Relaxed structures: P63/mmc C(0001) on Pnma LaBO3(100)

8 cells of C(0001) on 1 of LaBO3(100), with [11-20] along [010]; the film is strained by +4.0% and −3.2% in the plane and +0.2% along its normal. The learned potential PET-MAD placed the film on the substrate, for up to three pairs of terminations. DFT then relaxed up to 6 Å on each side of the interface, with the rest of the substrate held and the rest of the film rigid, and the same atoms of each slab alone.

The interface (B14C64La14O42), relaxed in r2SCAN+rVV10:
134
Lattice="5.1083 0 0 0 8.2355 0 0 0 46.08" pbc="T T F"
O 1.281 0.693 6.891
B 1.278 2.047 6.863
O 0.103 2.777 6.98
O 2.453 2.778 6.989
La 3.827 0.894 7.696
La 1.278 4.703 7.855
O 2.645 6.813 8.59
O 5.024 6.809 8.593
O 3.832 4.757 8.661
B 3.833 6.138 8.655
O 0.087 1.466 9.719
O 2.465 1.466 9.723
B 1.276 2.144 9.691
O 1.278 3.523 9.822
La 1.278 7.559 10.53
La 3.831 3.436 10.7
O 3.833 7.643 11.5
O 2.646 5.583 11.564
O 5.015 5.58 11.563
B 3.831 6.281 11.586
B 1.277 1.966 12.571
O 0.091 2.663 12.594
O 2.463 2.663 12.594
O 1.277 0.598 12.656
La 1.277 4.814 13.495
La 3.831 0.696 13.574
O 3.831 4.716 14.413
B 3.831 6.084 14.498
O 2.645 6.781 14.475
O 5.018 6.781 14.475
O 0.091 1.454 15.497
O 2.463 1.454 15.497
B 1.277 2.151 15.474
O 1.277 3.519 15.559
La 1.277 7.539 16.398
La 3.831 3.421 16.477
O 3.831 7.637 17.317
O 2.645 5.572 17.378
O 5.018 5.572 17.378
B 3.831 6.269 17.402
B 1.277 1.966 18.377
O 0.091 2.663 18.4
O 2.463 2.663 18.4
O 1.277 0.598 18.462
La 1.277 4.814 19.301
La 3.831 0.696 19.38
O 3.831 4.716 20.219
B 3.831 6.084 20.305
O 2.645 6.781 20.281
O 5.018 6.781 20.281
O 0.091 1.464 21.318
O 2.463 1.464 21.318
B 1.277 2.16 21.292
O 1.277 3.523 21.388
La 1.277 7.556 22.183
La 3.831 3.434 22.339
O 2.64 5.585 23.135
O 5.022 5.585 23.136
O 3.831 7.642 23.069
B 3.831 6.264 23.166
B 1.277 1.997 24.247
O 1.276 0.62 24.273
O 0.084 2.67 24.289
O 2.47 2.669 24.289
La 3.831 0.575 25.082
La 1.277 4.957 25.141
O 3.829 4.757 25.899
B 3.83 6.111 25.944
O 2.658 6.844 25.861
O 5.004 6.843 25.862
C 0 1.475 28.64
C 2.552 1.479 28.639
C 1.275 2.153 28.631
C 3.831 2.154 28.641
C 0 0.087 28.717
C 2.553 0.092 28.719
C 1.278 3.54 28.709
C 3.829 3.54 28.709
C 2.555 4.215 28.769
C 5.106 4.21 28.768
C 2.553 5.599 28.841
C 5.107 5.595 28.839
C 1.275 6.27 28.836
C 3.831 6.268 28.846
C 1.278 7.654 28.765
C 3.829 7.654 28.782
C 1.275 1.101 32.104
C 3.829 1.098 32.105
C 2.553 1.772 32.099
C 5.105 1.772 32.1
C 2.551 3.158 32.112
C 5.108 3.158 32.111
C 1.275 3.833 32.126
C 3.829 3.829 32.126
C 2.551 7.277 32.143
C 5.107 7.276 32.144
C 3.829 7.948 32.13
C 1.275 7.951 32.129
C 1.275 5.219 32.152
C 3.829 5.215 32.151
C 2.553 5.891 32.156
C 5.105 5.891 32.157
C 0.004 0.813 35.47
C 2.558 0.813 35.47
C 1.282 1.487 35.471
C 3.836 1.487 35.471
C 1.281 2.872 35.47
C 3.836 2.872 35.47
C 0.004 3.545 35.471
C 2.559 3.545 35.471
C 0.004 4.931 35.47
C 2.558 4.931 35.47
C 1.282 5.604 35.471
C 3.836 5.604 35.471
C 1.281 6.99 35.47
C 3.836 6.99 35.47
C 0.004 7.663 35.471
C 2.559 7.663 35.471
C 1.263 0.343 39.029
C 3.817 0.343 39.029
C 2.54 1.016 39.03
C 5.094 1.016 39.03
C 2.54 2.402 39.029
C 5.094 2.402 39.029
C 1.263 3.075 39.03
C 3.817 3.075 39.03
C 1.263 4.46 39.029
C 3.817 4.46 39.029
C 2.54 5.133 39.03
C 5.094 5.133 39.03
C 2.54 6.519 39.029
C 5.094 6.519 39.029
C 1.263 7.192 39.03
C 3.817 7.192 39.03
